Relaxed surfaces of CaTiAs2 (R-3m)

Miller indices refer to the conventional cell with roughly a = 3.8 Å, c = 20.2 Å. A slab's termination, or an adsorbate's site, needn't be the most stable one. Unless it was free, the lattice is the bulk crystal's, which may come from another functional.

A (01-18) slab (10 As, 5 Ca and 5 Ti atoms), relaxed in r2SCAN:
20
Lattice="3.8214 0 0 0 11.0765 0 0 0 23.415" pbc="T T F"
As 0 2.69 7.381
As 0 8.849 7.743
Ca 0 5.87 7.766
Ti 0 0.317 8.058
As 1.911 0.235 9.627
Ti 1.911 8.683 9.633
Ca 1.911 3.153 9.687
As 1.911 6.071 9.859
As 0 8.673 11.479
Ca 0 0.53 11.707
Ti 0 6.068 11.707
As 0 3.462 11.936
As 1.911 6.064 13.556
Ca 1.911 8.982 13.728
As 1.911 0.824 13.788
Ti 1.911 3.452 13.782
Ti 0 0.742 15.357
Ca 0 6.266 15.649
As 0 3.286 15.672
As 0 9.446 16.034

A (01-18) slab with H added as an adsorbate (20 As, 10 Ca, 1 H and 10 Ti atoms), relaxed in r2SCAN with the first 22 atoms held:
41
Lattice="7.6428 0 0 0 11.0765 0 0 0 23.415" pbc="T T F"
As 0 2.69 6.131
As 3.821 2.69 6.131
Ca 0 5.87 6.516
Ca 3.821 5.87 6.516
As 0 8.849 6.493
As 3.821 8.849 6.493
Ti 0 0.317 6.808
Ti 3.821 0.317 6.808
As 1.911 0.235 8.377
As 5.732 0.235 8.377
Ca 1.911 3.153 8.437
Ca 5.732 3.153 8.437
Ti 1.911 8.683 8.383
Ti 5.732 8.683 8.383
As 1.911 6.071 8.609
As 5.732 6.071 8.609
As 0 8.673 10.229
As 3.821 8.673 10.229
Ca 0 0.53 10.457
Ca 3.821 0.53 10.457
Ti 0 6.068 10.457
Ti 3.821 6.068 10.457
As 0.009 3.462 10.679
As 3.812 3.462 10.679
As 5.732 6.03 12.276
Ca 5.732 8.946 12.313
As 1.911 6.078 12.355
As 1.911 0.789 12.478
Ti 1.911 3.485 12.459
Ca 1.911 8.949 12.472
Ti 5.732 3.349 12.571
As 5.732 0.801 12.655
Ti 0.172 0.814 14.221
Ti 3.649 0.814 14.221
As 0.012 3.31 14.404
As 3.809 3.31 14.404
Ca 3.885 6.229 14.396
Ca 7.58 6.229 14.396
As 4.447 9.425 14.921
As 7.017 9.425 14.921
H 1.911 0.547 15.085

A (01-18) slab with H added as an adsorbate (20 As, 10 Ca, 1 H and 10 Ti atoms), relaxed in r2SCAN with the first 22 atoms held:
41
Lattice="7.6428 0 0 0 11.0765 0 0 0 23.415" pbc="T T F"
As 0 2.69 6.131
As 3.821 2.69 6.131
Ca 0 5.87 6.516
Ca 3.821 5.87 6.516
As 0 8.849 6.493
As 3.821 8.849 6.493
Ti 0 0.317 6.808
Ti 3.821 0.317 6.808
As 1.911 0.235 8.377
As 5.732 0.235 8.377
Ca 1.911 3.153 8.437
Ca 5.732 3.153 8.437
Ti 1.911 8.683 8.383
Ti 5.732 8.683 8.383
As 1.911 6.071 8.609
As 5.732 6.071 8.609
As 0 8.673 10.229
As 3.821 8.673 10.229
Ca 0 0.53 10.457
Ca 3.821 0.53 10.457
Ti 0 6.068 10.457
Ti 3.821 6.068 10.457
As 0.005 3.458 10.674
As 3.816 3.458 10.674
As 1.911 6.017 12.212
As 5.732 6.115 12.335
Ca 5.732 9.006 12.323
As 5.732 0.917 12.454
Ti 1.911 3.483 12.499
Ti 5.732 3.537 12.493
As 1.911 0.747 12.667
Ca 1.911 8.903 12.726
Ti 3.922 0.948 14.095
Ti 7.542 0.948 14.095
As 3.833 3.398 14.417
As 7.631 3.398 14.417
Ca 0.081 6.364 14.442
Ca 3.741 6.364 14.442
H 1.911 7.524 14.768
As 4.464 9.645 14.928
As 7 9.645 14.928

A (01-18) slab with H added as an adsorbate (20 As, 10 Ca, 1 H and 10 Ti atoms), relaxed in r2SCAN with the first 22 atoms held:
41
Lattice="7.6428 0 0 0 11.0765 0 0 0 23.415" pbc="T T F"
As 0 2.69 6.131
As 3.821 2.69 6.131
Ca 0 5.87 6.516
Ca 3.821 5.87 6.516
As 0 8.849 6.493
As 3.821 8.849 6.493
Ti 0 0.317 6.808
Ti 3.821 0.317 6.808
As 1.911 0.235 8.377
As 5.732 0.235 8.377
Ca 1.911 3.153 8.437
Ca 5.732 3.153 8.437
Ti 1.911 8.683 8.383
Ti 5.732 8.683 8.383
As 1.911 6.071 8.609
As 5.732 6.071 8.609
As 0 8.673 10.229
As 3.821 8.673 10.229
Ca 0 0.53 10.457
Ca 3.821 0.53 10.457
Ti 0 6.068 10.457
Ti 3.821 6.068 10.457
As 0.006 3.451 10.685
As 3.816 3.473 10.686
As 1.916 6.069 12.323
As 5.732 6.064 12.302
As 5.722 0.832 12.52
Ti 1.892 3.462 12.532
Ti 5.76 3.468 12.515
Ca 1.917 8.98 12.49
Ca 5.718 8.973 12.46
As 1.924 0.815 12.573
Ti 3.852 0.834 14.096
Ti 7.616 0.768 14.103
As 3.83 3.29 14.433
As 7.635 3.328 14.419
Ca 3.842 6.221 14.399
Ca 7.631 6.291 14.391
As 7.572 9.5 14.728
H 2.348 9.234 14.871
As 3.909 9.369 14.854

A (01-18) slab (20 As, 10 Ca and 10 Ti atoms), relaxed in r2SCAN with the first 22 atoms held:
40
Lattice="7.6428 0 0 0 11.0765 0 0 0 23.415" pbc="T T F"
As 0 2.69 6.131
As 3.821 2.69 6.131
Ca 0 5.87 6.516
Ca 3.821 5.87 6.516
As 0 8.849 6.493
As 3.821 8.849 6.493
Ti 0 0.317 6.808
Ti 3.821 0.317 6.808
As 1.911 0.235 8.377
As 5.732 0.235 8.377
Ca 1.911 3.153 8.437
Ca 5.732 3.153 8.437
Ti 1.911 8.683 8.383
Ti 5.732 8.683 8.383
As 1.911 6.071 8.609
As 5.732 6.071 8.609
As 0 8.673 10.229
As 3.821 8.673 10.229
Ca 0 0.53 10.457
Ca 3.821 0.53 10.457
Ti 0 6.068 10.457
Ti 3.821 6.068 10.457
As 0.02 3.458 10.688
As 3.801 3.458 10.688
As 5.732 6.064 12.293
Ca 5.732 8.963 12.313
As 1.911 6.063 12.364
As 5.732 0.851 12.474
Ti 1.911 3.444 12.538
Ti 5.732 3.474 12.474
Ca 1.911 8.942 12.473
As 1.911 0.747 12.668
Ti 3.923 0.851 14.117
Ti 7.541 0.851 14.117
As 3.847 3.316 14.435
As 7.617 3.316 14.435
Ca 3.874 6.23 14.403
Ca 7.59 6.23 14.403
As 4.425 9.488 14.91
As 7.039 9.488 14.91

A (01-18) slab with N added as an adsorbate (20 As, 10 Ca, 1 N and 10 Ti atoms), relaxed in r2SCAN with the first 22 atoms held:
41
Lattice="7.6428 0 0 0 11.0765 0 0 0 23.415" pbc="T T F"
As 0 2.69 6.131
As 3.821 2.69 6.131
Ca 0 5.87 6.516
Ca 3.821 5.87 6.516
As 0 8.849 6.493
As 3.821 8.849 6.493
Ti 0 0.317 6.808
Ti 3.821 0.317 6.808
As 1.911 0.235 8.377
As 5.732 0.235 8.377
Ca 1.911 3.153 8.437
Ca 5.732 3.153 8.437
Ti 1.911 8.683 8.383
Ti 5.732 8.683 8.383
As 1.911 6.071 8.609
As 5.732 6.071 8.609
As 0 8.673 10.229
As 3.821 8.673 10.229
Ca 0 0.53 10.457
Ca 3.821 0.53 10.457
Ti 0 6.068 10.457
Ti 3.821 6.068 10.457
As 3.83 3.473 10.661
As 7.635 3.473 10.661
As 1.911 6.03 12.232
As 5.732 6.095 12.311
Ca 1.911 8.969 12.311
As 5.732 0.806 12.441
Ti 5.732 3.47 12.51
Ca 5.732 8.983 12.549
Ti 1.911 3.277 12.569
As 1.911 0.813 12.662
Ti 4.218 0.737 14.418
Ti 7.246 0.737 14.418
As 3.871 3.332 14.357
As 7.593 3.332 14.357
Ca 0.07 6.227 14.381
Ca 3.752 6.227 14.381
As 0.625 9.328 14.904
As 3.197 9.328 14.904
N 5.732 0.561 15.37

A (01-18) slab with N added as an adsorbate (20 As, 10 Ca, 1 N and 10 Ti atoms), relaxed in r2SCAN with the first 22 atoms held:
41
Lattice="7.6428 0 0 0 11.0765 0 0 0 23.415" pbc="T T F"
As 0 2.69 6.131
As 3.821 2.69 6.131
Ca 0 5.87 6.516
Ca 3.821 5.87 6.516
As 0 8.849 6.493
As 3.821 8.849 6.493
Ti 0 0.317 6.808
Ti 3.821 0.317 6.808
As 1.911 0.235 8.377
As 5.732 0.235 8.377
Ca 1.911 3.153 8.437
Ca 5.732 3.153 8.437
Ti 1.911 8.683 8.383
Ti 5.732 8.683 8.383
As 1.911 6.071 8.609
As 5.732 6.071 8.609
As 0 8.673 10.229
As 3.821 8.673 10.229
Ca 0 0.53 10.457
Ca 3.821 0.53 10.457
Ti 0 6.068 10.457
Ti 3.821 6.068 10.457
As 3.845 3.447 10.671
As 7.63 3.47 10.667
As 5.761 6.049 12.313
As 1.919 6.062 12.287
As 1.909 0.834 12.406
Ti 1.961 3.48 12.43
Ca 1.931 8.939 12.363
Ca 5.67 8.965 12.433
Ti 5.708 3.307 12.552
As 5.711 0.735 12.835
Ti 0.251 1.016 14.178
Ca 0.042 6.181 14.339
Ti 3.26 0.68 14.434
As 3.749 3.23 14.378
As 0.008 3.42 14.359
Ca 3.842 6.091 14.352
As 3.729 9.164 14.772
N 1.61 0.433 15.386
As 1.401 9.602 15.439
